Relaxed structures: SrBeSbH

Films of SrBeSbH with (11-20) faces were cut to different thicknesses. Each has the bulk's composition, and bare surfaces. Indices refer to the conventional cell of the ordered crystal (P3m1). The in-plane lattice was held at the bulk's, and all atoms relaxed.

SrBeSbH (P3m1), relaxed in HSE06:
{"group": "P3m1", "cell": {"a": 4.223, "c": 4.921}, "sites": [["Be", "1b", "1/3", "2/3", 0.6048], ["H", "1b", "1/3", "2/3", 0.9011], ["Sb", "1c", "2/3", "1/3", 0.4791], ["Sr", "1a", 0, 0, 0.0015]]}

SrBeSbH (P3m1), relaxed in r2SCAN+D3(BJ)-ATM:
{"group": "P3m1", "cell": {"a": 4.219, "c": 4.893}, "sites": [["Be", "1b", "1/3", "2/3", 0.6044], ["H", "1b", "1/3", "2/3", 0.9012], ["Sb", "1c", "2/3", "1/3", 0.4783], ["Sr", "1a", 0, 0, 0.0025]]}

The (11-20) surface of SrBeSbH (P3m1), 4.2 Å film, relaxed in HSE06:
8
Lattice="4.9193 0 0 0 7.3142 0 0 0 15.0971" pbc="T T F"
H 1.021 1.613 5.533
Sr 4.72 3.565 6.436
Be 1.859 1.055 6.531
Sb 2.304 5.957 6.566
Sb 2.304 2.3 8.532
Be 1.859 4.712 8.566
Sr 4.72 7.222 8.661
H 1.021 5.27 9.564

The (11-20) surface of SrBeSbH (P3m1), 4.2 Å film, relaxed in PBEsol:
8
Lattice="4.8285 0 0 0 7.2644 0 0 0 15.0971" pbc="T T F"
H 1.008 1.617 5.532
Be 1.84 1.05 6.542
Sr 4.617 3.526 6.453
Sb 2.257 5.914 6.551
Sb 2.257 2.282 8.546
Be 1.84 4.682 8.555
Sr 4.617 7.159 8.644
H 1.008 5.249 9.565

The (11-20) surface of SrBeSbH (P3m1), 4.2 Å film, relaxed in r2SCAN:
8
Lattice="4.9293 0 0 0 7.3407 0 0 0 15.0971" pbc="T T F"
H 1.017 1.617 5.553
Sr 4.725 3.582 6.444
Be 1.87 1.055 6.537
Sb 2.313 5.98 6.558
Sb 2.313 2.31 8.539
Be 1.87 4.725 8.56
Sr 4.725 7.253 8.653
H 1.017 5.287 9.544

The (11-20) surface of SrBeSbH (P3m1), 4.2 Å film, relaxed in r2SCAN+D3(BJ)-ATM:
8
Lattice="4.8928 0 0 0 7.3077 0 0 0 15.0971" pbc="T T F"
H 1.037 1.624 5.528
Sr 4.678 3.559 6.426
Be 1.855 1.049 6.532
Sb 2.281 5.947 6.554
Sb 2.281 2.293 8.544
Be 1.855 4.703 8.565
Sr 4.678 7.213 8.671
H 1.037 5.278 9.569

The (11-20) surface of SrBeSbH (P3m1), 8.4 Å film, relaxed in HSE06:
16
Lattice="4.9193 0 0 0 7.3142 0 0 0 19.2912" pbc="T T F"
H 1.215 1.791 5.51
Sr 4.871 3.769 6.432
Sb 2.359 6.007 6.437
Be 1.918 1.046 6.479
Sb 2.426 2.345 8.488
Be 1.899 4.833 8.604
Sr 4.704 7.133 8.614
H 0.417 4.77 8.656
H 0.417 1.113 10.635
Be 1.899 1.176 10.687
Sr 4.704 3.476 10.677
Sb 2.426 6.003 10.803
Be 1.918 4.704 12.812
Sr 4.871 0.112 12.859
Sb 2.359 2.35 12.854
H 1.215 5.448 13.781

The (11-20) surface of SrBeSbH (P3m1), 8.4 Å film, relaxed in PBEsol:
16
Lattice="4.8285 0 0 0 7.2644 0 0 0 19.2912" pbc="T T F"
H 1.241 1.818 5.501
Sb 2.303 5.963 6.441
Be 1.897 1.045 6.494
Sr 4.757 3.719 6.459
Sb 2.369 2.323 8.506
Be 1.877 4.796 8.601
Sr 4.618 7.085 8.621
H 0.382 4.731 8.65
H 0.382 1.099 10.641
Be 1.877 1.164 10.69
Sr 4.618 3.452 10.67
Sb 2.369 5.955 10.785
Sr 4.757 0.087 12.832
Sb 2.303 2.331 12.85
Be 1.897 4.677 12.797
H 1.241 5.45 13.79

The (11-20) surface of SrBeSbH (P3m1), 8.4 Å film, relaxed in r2SCAN:
16
Lattice="4.9293 0 0 0 7.3407 0 0 0 19.2912" pbc="T T F"
H 1.208 1.794 5.513
Sr 4.877 3.783 6.428
Sb 2.364 6.031 6.426
Be 1.922 1.047 6.473
Sb 2.437 2.353 8.485
Be 1.905 4.851 8.597
Sr 4.712 7.161 8.613
H 0.426 4.79 8.651
H 0.426 1.12 10.64
Be 1.905 1.181 10.695
Sr 4.712 3.491 10.678
Sb 2.437 6.024 10.807
Be 1.922 4.717 12.818
Sr 4.877 0.112 12.864
Sb 2.364 2.361 12.866
H 1.208 5.464 13.778

The (11-20) surface of SrBeSbH (P3m1), 8.4 Å film, relaxed in r2SCAN+D3(BJ)-ATM:
16
Lattice="4.8928 0 0 0 7.3077 0 0 0 19.2912" pbc="T T F"
H 1.223 1.799 5.506
Sr 4.829 3.757 6.43
Sb 2.344 6.003 6.429
Be 1.913 1.045 6.475
Sb 2.413 2.339 8.491
H 0.413 4.766 8.648
Be 1.889 4.827 8.597
Sr 4.678 7.13 8.617
H 0.413 1.113 10.643
Be 1.889 1.173 10.695
Sr 4.678 3.476 10.674
Sb 2.413 5.993 10.8
Be 1.913 4.699 12.816
Sr 4.829 0.103 12.861
Sb 2.344 2.349 12.862
H 1.223 5.453 13.785

The (11-20) surface of SrBeSbH (P3m1), 12.6 Å film, relaxed in HSE06:
24
Lattice="4.9193 0 0 0 7.3142 0 0 0 23.4853" pbc="T T F"
H 1.309 1.849 5.505
Sr 4.903 3.795 6.406
Sb 2.389 6.041 6.4
Be 1.973 1.083 6.486
Sb 2.466 2.383 8.504
H 0.428 4.793 8.586
Be 1.907 4.87 8.562
Sr 4.737 7.168 8.581
Be 1.883 1.14 10.644
H 0.421 1.157 10.625
Sr 4.833 3.589 10.68
Sb 2.467 6.017 10.726
Sb 2.467 2.36 12.759
Be 1.883 4.798 12.842
Sr 4.833 7.247 12.806
H 0.421 4.814 12.861
H 0.428 1.136 14.899
Be 1.907 1.213 14.924
Sr 4.737 3.51 14.904
Sb 2.466 6.04 14.981
Be 1.973 4.74 16.999
Sr 4.903 0.138 17.079
Sb 2.389 2.384 17.085
H 1.309 5.506 17.981

The (11-20) surface of SrBeSbH (P3m1), 12.6 Å film, relaxed in PBEsol:
24
Lattice="4.8285 0 0 0 7.2644 0 0 0 23.4853" pbc="T T F"
H 1.363 1.885 5.505
Sr 4.791 3.739 6.445
Sb 2.334 5.996 6.419
Be 1.96 1.083 6.514
Sb 2.409 2.362 8.534
H 0.392 4.755 8.596
Be 1.883 4.832 8.574
Sr 4.653 7.118 8.602
H 0.378 1.146 10.636
Be 1.852 1.132 10.655
Sr 4.735 3.565 10.687
Sb 2.416 5.973 10.726
Sb 2.416 2.341 12.759
H 0.378 4.778 12.85
Be 1.852 4.764 12.83
Sr 4.735 7.197 12.798
H 0.392 1.123 14.89
Be 1.883 1.2 14.911
Sr 4.653 3.486 14.884
Sb 2.409 5.994 14.951
Sr 4.791 0.107 17.04
Be 1.96 4.715 16.971
Sb 2.334 2.364 17.066
H 1.363 5.518 17.98

The (11-20) surface of SrBeSbH (P3m1), 12.6 Å film, relaxed in r2SCAN:
24
Lattice="4.9293 0 0 0 7.3407 0 0 0 23.4853" pbc="T T F"
H 1.301 1.853 5.497
Sr 4.907 3.808 6.394
Sb 2.392 6.065 6.381
Be 1.975 1.084 6.47
Sb 2.475 2.391 8.492
Be 1.913 4.889 8.548
H 0.437 4.814 8.575
Sr 4.743 7.196 8.572
Be 1.888 1.144 10.642
H 0.429 1.161 10.623
Sr 4.84 3.602 10.674
Sb 2.476 6.039 10.721
Sb 2.476 2.369 12.765
Be 1.888 4.814 12.844
Sr 4.84 7.272 12.811
H 0.429 4.831 12.863
H 0.437 1.144 14.91
Be 1.913 1.218 14.937
Sr 4.743 3.526 14.914
Sb 2.475 6.061 14.993
Be 1.975 4.754 17.015
Sr 4.907 0.138 17.091
Sb 2.392 2.394 17.104
H 1.301 5.524 17.988

The (11-20) surface of SrBeSbH (P3m1), 12.6 Å film, relaxed in r2SCAN+D3(BJ)-ATM:
24
Lattice="4.8928 0 0 0 7.3077 0 0 0 23.4853" pbc="T T F"
H 1.322 1.86 5.5
Sr 4.86 3.782 6.406
Sb 2.373 6.037 6.394
Be 1.97 1.083 6.482
Sb 2.453 2.377 8.507
H 0.425 4.79 8.583
Be 1.898 4.864 8.557
Sr 4.71 7.165 8.584
Be 1.872 1.138 10.648
H 0.415 1.154 10.629
Sr 4.8 3.585 10.679
Sb 2.457 6.011 10.724
Sb 2.457 2.357 12.762
Be 1.872 4.791 12.837
Sr 4.8 7.239 12.807
H 0.415 4.808 12.856
H 0.425 1.136 14.903
Be 1.898 1.21 14.928
Sr 4.71 3.511 14.901
Sb 2.453 6.031 14.978
Be 1.97 4.737 17.003
Sr 4.86 0.128 17.079
Sb 2.373 2.383 17.091
H 1.322 5.514 17.985

The (11-20) surface of SrBeSbH (P3m1), 16.8 Å film, relaxed in HSE06:
32
Lattice="4.9193 0 0 0 7.3142 0 0 0 27.6795" pbc="T T F"
H 1.343 1.873 5.492
Sr 0.004 3.812 6.389
Sb 2.41 6.059 6.381
Be 1.998 1.101 6.475
Sb 2.485 2.401 8.495
Be 1.926 4.888 8.542
H 0.447 4.81 8.566
Sr 4.76 7.186 8.565
H 0.444 1.177 10.614
Be 1.906 1.159 10.642
Sr 4.851 3.603 10.663
Sb 2.487 6.035 10.701
Sb 2.497 2.384 12.767
H 0.419 4.819 12.793
Be 1.878 4.819 12.803
Sr 4.846 7.263 12.781
H 0.419 1.162 14.886
Be 1.878 1.162 14.877
Sr 4.846 3.606 14.899
Sb 2.497 6.041 14.912
Sb 2.487 2.377 16.978
Be 1.906 4.816 17.038
Sr 4.851 7.26 17.017
H 0.444 4.834 17.066
H 0.447 1.153 19.114
Be 1.926 1.231 19.138
Sr 4.76 3.529 19.115
Sb 2.485 6.058 19.185
Be 1.998 4.758 21.204
Sr 0.004 0.155 21.29
Sb 2.41 2.402 21.298
H 1.343 5.53 22.187

The (11-20) surface of SrBeSbH (P3m1), 16.8 Å film, relaxed in PBEsol:
32
Lattice="4.8285 0 0 0 7.2644 0 0 0 27.6795" pbc="T T F"
H 1.404 1.911 5.507
Sr 4.814 3.756 6.442
Sb 2.357 6.014 6.415
Be 1.989 1.101 6.517
Sb 2.431 2.38 8.539
H 0.413 4.772 8.59
Be 1.904 4.85 8.569
Sr 4.678 7.137 8.599
H 0.403 1.166 10.636
Be 1.876 1.151 10.666
Sr 4.757 3.579 10.684
Sb 2.438 5.991 10.717
Sb 2.449 2.366 12.777
H 0.378 4.786 12.797
Be 1.848 4.785 12.808
Sr 4.751 7.212 12.788
H 0.378 1.153 14.883
Be 1.848 1.153 14.872
Sr 4.751 3.58 14.891
Sb 2.449 5.998 14.902
Sb 2.438 2.359 16.962
H 0.403 4.798 17.043
Be 1.876 4.783 17.013
Sr 4.757 7.211 16.995
H 0.413 1.14 19.09
Be 1.904 1.218 19.111
Sr 4.678 3.505 19.08
Sb 2.431 6.012 19.141
Sr 4.814 0.124 21.238
Be 1.989 4.734 21.162
Sb 2.357 2.382 21.265
H 1.404 5.543 22.173

The (11-20) surface of SrBeSbH (P3m1), 16.8 Å film, relaxed in r2SCAN:
32
Lattice="4.9293 0 0 0 7.3407 0 0 0 27.6795" pbc="T T F"
H 1.334 1.877 5.476
Sr 4.926 3.826 6.369
Sb 2.413 6.083 6.354
Be 2 1.102 6.451
Sb 2.493 2.408 8.475
H 0.455 4.831 8.547
Be 1.93 4.907 8.52
Sr 4.765 7.214 8.547
H 0.451 1.181 10.604
Be 1.909 1.163 10.631
Sr 4.858 3.616 10.65
Sb 2.495 6.057 10.688
Sb 2.506 2.392 12.764
H 0.428 4.837 12.789
Be 1.884 4.837 12.798
Sr 4.853 7.289 12.778
H 0.428 1.166 14.891
Be 1.884 1.166 14.882
Sr 4.853 3.619 14.902
Sb 2.506 6.062 14.916
Sb 2.495 2.386 16.991
Be 1.909 4.833 17.048
Sr 4.858 7.286 17.03
H 0.451 4.852 17.076
H 0.455 1.161 19.133
Sr 4.765 3.544 19.132
Be 1.93 1.237 19.159
Sb 2.493 6.079 19.205
Be 2 4.773 21.229
Sr 4.926 0.155 21.31
Sb 2.413 2.412 21.325
H 1.334 5.548 22.204

The (11-20) surface of SrBeSbH (P3m1), 16.8 Å film, relaxed in r2SCAN+D3(BJ)-ATM:
32
Lattice="4.8928 0 0 0 7.3077 0 0 0 27.6795" pbc="T T F"
H 1.357 1.885 5.489
Sr 4.881 3.8 6.391
Sb 2.394 6.055 6.377
Be 1.995 1.102 6.472
Sb 2.473 2.395 8.499
Be 1.917 4.883 8.539
H 0.444 4.807 8.564
Sr 4.734 7.183 8.57
H 0.439 1.175 10.619
Be 1.895 1.157 10.646
Sr 4.819 3.6 10.664
Sb 2.476 6.028 10.701
Sb 2.487 2.381 12.769
H 0.415 4.814 12.793
Be 1.869 4.814 12.802
Sr 4.814 7.256 12.782
H 0.415 1.161 14.887
Be 1.869 1.16 14.878
Sr 4.814 3.602 14.897
Sb 2.487 6.034 14.91
Sb 2.476 2.374 16.979
Be 1.895 4.811 17.033
Sr 4.819 7.253 17.016
H 0.439 4.829 17.06
H 0.444 1.153 19.115
Be 1.917 1.229 19.14
Sr 4.734 3.529 19.11
Sb 2.473 6.049 19.18
Be 1.995 4.756 21.207
Sr 4.881 0.146 21.289
Sb 2.394 2.402 21.303
H 1.357 5.538 22.191
